Relaxed structures: P-43m Cu3NbSe4(100) on Pm-3m BaSnO3(100)

2 cells of Cu3NbSe4(100) on 4 of BaSnO3(100), with [011] along [010]; the film is strained by +3.7% and +3.7% in the plane and −1.4% along its normal. The learned potential PET-MAD placed the film on the substrate, for up to three pairs of terminations. DFT then relaxed up to 6 Å on each side of the interface, with the rest of the substrate held and the rest of the film rigid, and the same atoms of each slab alone.

The interface (20 Ba, 24 Cu, 8 Nb, 60 O, 32 Se and 20 Sn atoms), relaxed in r2SCAN+rVV10:
164
Lattice="8.2465 0 0 0 8.2465 0 0 0 56" pbc="T T F"
O 2.059 2.06 7.159
O 6.182 2.06 7.159
O 2.059 6.183 7.159
O 6.182 6.183 7.159
Ba 0.001 4.122 7.283
Ba 4.125 4.122 7.283
Ba 0.001 8.245 7.283
Ba 4.125 8.245 7.283
O 0 2.06 9.219
Sn 2.061 2.059 9.197
O 4.123 2.06 9.219
Sn 6.184 2.059 9.197
O 2.062 4.122 9.219
O 6.185 4.122 9.219
O 0 6.183 9.219
Sn 2.061 6.183 9.197
O 4.123 6.183 9.219
Sn 6.184 6.183 9.197
O 2.062 8.245 9.219
O 6.185 8.245 9.219
O 2.061 2.062 11.268
O 6.184 2.062 11.268
Ba 4.121 4.12 11.297
Ba 8.244 4.12 11.297
O 2.061 6.185 11.268
O 6.184 6.185 11.268
Ba 4.121 8.244 11.297
Ba 8.244 8.244 11.297
O 2.062 0 13.331
O 6.185 0 13.331
O 0 2.062 13.331
Sn 2.062 2.062 13.331
O 4.123 2.062 13.331
Sn 6.185 2.062 13.331
O 2.062 4.123 13.331
O 6.185 4.123 13.331
O 0 6.185 13.331
Sn 2.062 6.185 13.331
O 4.123 6.185 13.331
Sn 6.185 6.185 13.331
Ba 0 0 15.393
Ba 4.123 0 15.393
O 2.062 2.062 15.393
O 6.185 2.062 15.393
Ba 0 4.123 15.393
Ba 4.123 4.123 15.393
O 2.062 6.185 15.393
O 6.185 6.185 15.393
O 2.062 0 17.455
O 6.185 0 17.455
O 0 2.062 17.455
Sn 2.062 2.062 17.455
O 4.123 2.062 17.455
Sn 6.185 2.062 17.455
O 2.062 4.123 17.455
O 6.185 4.123 17.455
O 0 6.185 17.455
Sn 2.062 6.185 17.455
O 4.123 6.185 17.455
Sn 6.185 6.185 17.455
Ba 0 0 19.516
Ba 4.123 0 19.516
O 2.062 2.062 19.516
O 6.185 2.062 19.516
Ba 0 4.123 19.516
Ba 4.123 4.123 19.516
O 2.062 6.185 19.516
O 6.185 6.185 19.516
O 4.124 2.067 21.545
O 2.058 0.001 21.551
O 6.189 0.001 21.551
O 0 2.066 21.594
Sn 2.059 2.067 21.578
Sn 6.188 2.067 21.578
O 2.058 4.124 21.595
O 6.189 4.124 21.595
O 0 6.182 21.584
Sn 2.058 6.181 21.578
O 4.124 6.18 21.554
Sn 6.189 6.181 21.578
Ba 4.124 8.246 23.485
O 2.128 2.002 23.642
O 6.12 2.002 23.642
O 2.106 6.247 23.642
O 6.142 6.247 23.642
Ba 0.001 4.129 23.657
Ba 4.124 4.126 23.676
Ba 0.001 8.244 23.661
O 0.001 2.023 25.518
O 2.096 4.125 25.568
O 6.152 4.124 25.568
O 0.001 6.226 25.553
Sn 2.019 2.1 25.704
Sn 6.229 2.1 25.704
Sn 2.027 6.151 25.707
Sn 6.221 6.15 25.707
O 4.124 1.938 25.821
O 4.124 6.311 25.771
O 2.192 0.005 25.874
O 6.056 0.005 25.874
Cu 4.124 0.004 26.399
Se 2.134 2.1 28.515
Se 6.119 2.099 28.515
Se 1.965 6.185 28.522
Se 6.287 6.185 28.521
Nb 0.003 2.087 29.734
Nb 4.126 6.196 29.707
Cu 2.063 0.017 29.789
Cu 6.19 0.016 29.79
Cu 2.06 4.145 29.833
Cu 6.193 4.145 29.832
Se 0.004 0.073 31.139
Se 4.126 8.205 31.126
Se 0.003 4.083 31.171
Se 4.127 4.205 31.154
Cu 0.004 2.07 32.51
Cu 4.127 6.212 32.5
Se 2.026 2.086 33.901
Se 6.228 2.076 33.901
Se 2.105 6.199 33.901
Se 6.149 6.209 33.901
Cu 2.068 0.018 35.277
Cu 6.186 0.018 35.289
Nb 0.004 2.077 35.281
Cu 2.062 4.142 35.289
Cu 6.191 4.142 35.277
Nb 4.127 6.2 35.281
Se 0.007 0.054 36.659
Se 8.243 4.102 36.66
Se 4.131 4.177 36.659
Se 4.12 8.226 36.66
Cu 0.001 2.079 38.05
Cu 4.124 6.202 38.05
Se 2.026 2.086 39.443
Se 6.228 2.076 39.444
Se 2.105 6.199 39.444
Se 6.149 6.209 39.443
Cu 2.068 0.018 40.819
Cu 6.186 0.018 40.832
Nb 0.004 2.077 40.823
Cu 2.062 4.142 40.832
Cu 6.191 4.142 40.819
Nb 4.127 6.2 40.823
Se 0.007 0.054 42.202
Se 8.243 4.102 42.203
Se 4.131 4.177 42.202
Se 4.12 8.226 42.203
Cu 0.001 2.079 43.593
Cu 4.124 6.202 43.593
Se 2.027 2.077 44.946
Se 6.229 2.077 44.951
Se 2.123 6.202 45.013
Se 6.131 6.2 45.012
Cu 2.121 0.044 46.34
Cu 6.143 0.038 46.343
Nb 0.006 2.078 46.302
Cu 2.122 4.113 46.342
Cu 6.138 4.115 46.339
Nb 4.128 6.201 46.447
Se 0.007 0.032 47.717
Se 4.129 0.029 47.71
Se 0.002 4.128 47.709
Se 4.129 4.127 47.712
Cu 8.239 2.083 48.859

The strained slab of P-43m Cu3NbSe4(100) alone (24 Cu, 8 Nb and 32 Se atoms), relaxed in r2SCAN+rVV10:
64
Lattice="8.2465 0 0 0 8.2465 0 0 0 33.6" pbc="T T F"
Se 6.187 2.095 6.548
Se 2.08 2.098 6.551
Se 2.103 6.221 6.621
Se 6.159 6.218 6.62
Nb 0.009 2.096 7.877
Cu 4.136 2.086 7.853
Nb 4.131 6.219 7.915
Cu 2.08 0.037 7.958
Cu 6.186 0.034 7.956
Cu 2.078 4.158 7.958
Cu 6.181 4.154 7.955
Se 0.009 0.101 9.299
Se 0.006 4.093 9.297
Se 4.133 0.004 9.361
Se 4.13 4.187 9.359
Cu 0.009 2.098 10.673
Cu 4.133 6.218 10.725
Se 2.032 2.104 12.086
Se 6.234 2.095 12.087
Se 2.11 6.218 12.087
Se 6.155 6.227 12.086
Cu 2.073 0.037 13.462
Cu 6.191 0.037 13.474
Nb 0.009 2.096 13.466
Cu 2.068 4.16 13.474
Cu 6.197 4.16 13.462
Nb 4.133 6.219 13.466
Se 0.013 0.072 14.845
Se 0.002 4.121 14.846
Se 4.136 4.195 14.845
Se 4.125 8.244 14.846
Cu 0.007 2.097 16.236
Cu 4.13 6.221 16.236
Se 2.032 2.104 17.629
Se 6.234 2.095 17.63
Se 2.11 6.218 17.63
Se 6.155 6.227 17.629
Cu 2.073 0.037 19.005
Cu 6.191 0.037 19.017
Nb 0.009 2.096 19.009
Cu 2.068 4.16 19.017
Cu 6.197 4.16 19.005
Nb 4.133 6.219 19.009
Se 0.013 0.072 20.387
Se 0.002 4.121 20.389
Se 4.136 4.195 20.387
Se 4.125 8.244 20.389
Cu 0.007 2.097 21.779
Cu 4.13 6.221 21.779
Se 2.032 2.096 23.131
Se 6.234 2.095 23.137
Se 2.128 6.22 23.199
Se 6.136 6.219 23.197
Cu 2.126 0.062 24.525
Cu 6.148 0.057 24.529
Nb 0.011 2.096 24.487
Cu 2.127 4.131 24.528
Cu 6.144 4.134 24.525
Nb 4.133 6.22 24.633
Se 4.134 0.047 25.895
Se 0.012 0.051 25.902
Se 0.008 4.146 25.894
Se 4.134 4.145 25.897
Cu 8.245 2.101 27.045

The interface (20 Ba, 24 Cu, 8 Nb, 60 O, 32 Se and 20 Sn atoms), relaxed in r2SCAN+rVV10:
164
Lattice="8.2465 0 0 0 8.2465 0 0 0 56" pbc="T T F"
Sn 2.06 2.06 6.987
O 4.122 2.059 6.969
Sn 6.183 2.06 6.987
O 8.245 2.059 6.969
O 2.064 4.122 6.969
O 6.187 4.122 6.969
Sn 2.06 6.184 6.987
O 4.122 6.182 6.969
Sn 6.183 6.184 6.987
O 8.245 6.182 6.969
O 2.064 8.245 6.969
O 6.187 8.245 6.969
O 2.062 2.061 9.014
O 6.185 2.061 9.014
Ba 4.122 4.12 8.96
Ba 8.245 4.12 8.96
O 2.062 6.184 9.014
O 6.185 6.184 9.014
Ba 4.122 8.243 8.96
Ba 8.245 8.243 8.96
O 0.001 2.061 11.07
Sn 2.062 2.06 11.075
O 4.124 2.061 11.07
Sn 6.186 2.06 11.075
O 2.064 4.122 11.07
O 6.187 4.122 11.07
O 0.001 6.184 11.07
Sn 2.062 6.183 11.075
O 4.124 6.184 11.07
Sn 6.186 6.183 11.075
O 2.064 8.245 11.07
O 6.187 8.245 11.07
Ba 0 0 13.13
Ba 4.123 0 13.13
O 2.062 2.062 13.13
O 6.185 2.062 13.13
Ba 0 4.123 13.13
Ba 4.123 4.123 13.13
O 2.062 6.185 13.13
O 6.185 6.185 13.13
O 2.062 0 15.192
O 6.185 0 15.192
O 0 2.062 15.192
Sn 2.062 2.062 15.192
O 4.123 2.062 15.192
Sn 6.185 2.062 15.192
O 2.062 4.123 15.192
O 6.185 4.123 15.192
O 0 6.185 15.192
Sn 2.062 6.185 15.192
O 4.123 6.185 15.192
Sn 6.185 6.185 15.192
Ba 0 0 17.253
Ba 4.123 0 17.253
O 2.062 2.062 17.253
O 6.185 2.062 17.253
Ba 0 4.123 17.253
Ba 4.123 4.123 17.253
O 2.062 6.185 17.253
O 6.185 6.185 17.253
O 2.062 0 19.315
O 6.185 0 19.315
O 0 2.062 19.315
Sn 2.062 2.062 19.315
O 4.123 2.062 19.315
Sn 6.185 2.062 19.315
O 2.062 4.123 19.315
O 6.185 4.123 19.315
O 0 6.185 19.315
Sn 2.062 6.185 19.315
O 4.123 6.185 19.315
Sn 6.185 6.185 19.315
O 2.062 2.064 21.381
O 6.183 2.06 21.362
Ba 0 4.126 21.363
Ba 4.122 4.126 21.363
O 2.058 6.183 21.366
O 6.187 6.187 21.382
Ba 0 8.244 21.363
Ba 4.123 8.245 21.364
O 6.187 -0.001 23.413
O 0 2.065 23.4
O 4.122 2.059 23.405
Sn 6.184 2.062 23.417
O 6.181 4.125 23.408
Sn 2.061 6.186 23.432
O 4.105 6.189 23.447
Sn 2.061 2.062 23.458
O 2.064 4.143 23.465
O 0.017 6.182 23.458
Sn 6.184 6.185 23.464
O 2.057 8.229 23.455
Ba 4.175 0.057 25.415
Ba 8.194 0.062 25.413
O 6.187 2.066 25.438
Ba 4.179 4.066 25.415
Ba 8.19 4.061 25.413
O 2.055 2.058 25.471
O 2.07 6.196 25.522
O 6.177 6.182 25.482
Cu 2.044 6.177 27.345
Se 0.005 2.042 28.578
Se 4.072 2.041 28.579
Se 0.019 6.166 28.585
Se 4.067 6.165 28.595
Nb 6.162 2.041 29.836
Cu 0.009 0.028 29.962
Cu 4.068 0.028 29.966
Cu 0.009 4.055 29.963
Cu 4.068 4.054 29.966
Nb 2.04 6.164 29.988
Se 6.163 0.038 31.268
Se 6.162 4.044 31.268
Se 2.037 4.133 31.354
Se 2.037 8.194 31.355
Cu 6.161 2.041 32.658
Cu 2.037 6.164 32.727
Se 4.139 2.037 34.085
Se 8.183 2.046 34.084
Se 0.016 6.16 34.085
Se 4.06 6.169 34.084
Nb 6.161 2.038 35.464
Cu 4.102 4.102 35.46
Cu 8.22 4.102 35.472
Nb 2.038 6.161 35.464
Cu 4.096 8.225 35.472
Cu 8.225 8.225 35.46
Se 6.165 0.014 36.843
Se 2.041 4.137 36.843
Se 6.154 4.063 36.844
Se 2.03 8.186 36.844
Cu 6.158 2.039 38.234
Cu 2.035 6.162 38.234
Se 4.139 2.037 39.628
Se 8.183 2.046 39.627
Se 0.016 6.16 39.628
Se 4.06 6.169 39.627
Nb 6.161 2.038 41.007
Cu 4.102 4.102 41.003
Cu 8.22 4.102 41.015
Nb 2.038 6.161 41.007
Cu 4.096 8.225 41.015
Cu 8.225 8.225 41.003
Se 6.165 0.014 42.386
Se 2.041 4.137 42.386
Se 6.154 4.063 42.387
Se 2.03 8.186 42.387
Cu 6.158 2.039 43.777
Cu 2.035 6.162 43.777
Se 4.139 2.037 45.135
Se 8.184 2.038 45.13
Se 0.034 6.162 45.197
Se 4.042 6.161 45.196
Cu 0.031 0.004 46.523
Nb 6.163 2.038 46.485
Cu 0.033 4.073 46.526
Cu 4.049 4.075 46.523
Cu 4.054 8.245 46.527
Nb 2.038 6.162 46.631
Se 2.039 4.087 47.895
Se 6.16 4.088 47.893
Se 2.039 8.236 47.893
Se 6.164 8.239 47.9
Cu 6.15 2.043 49.043
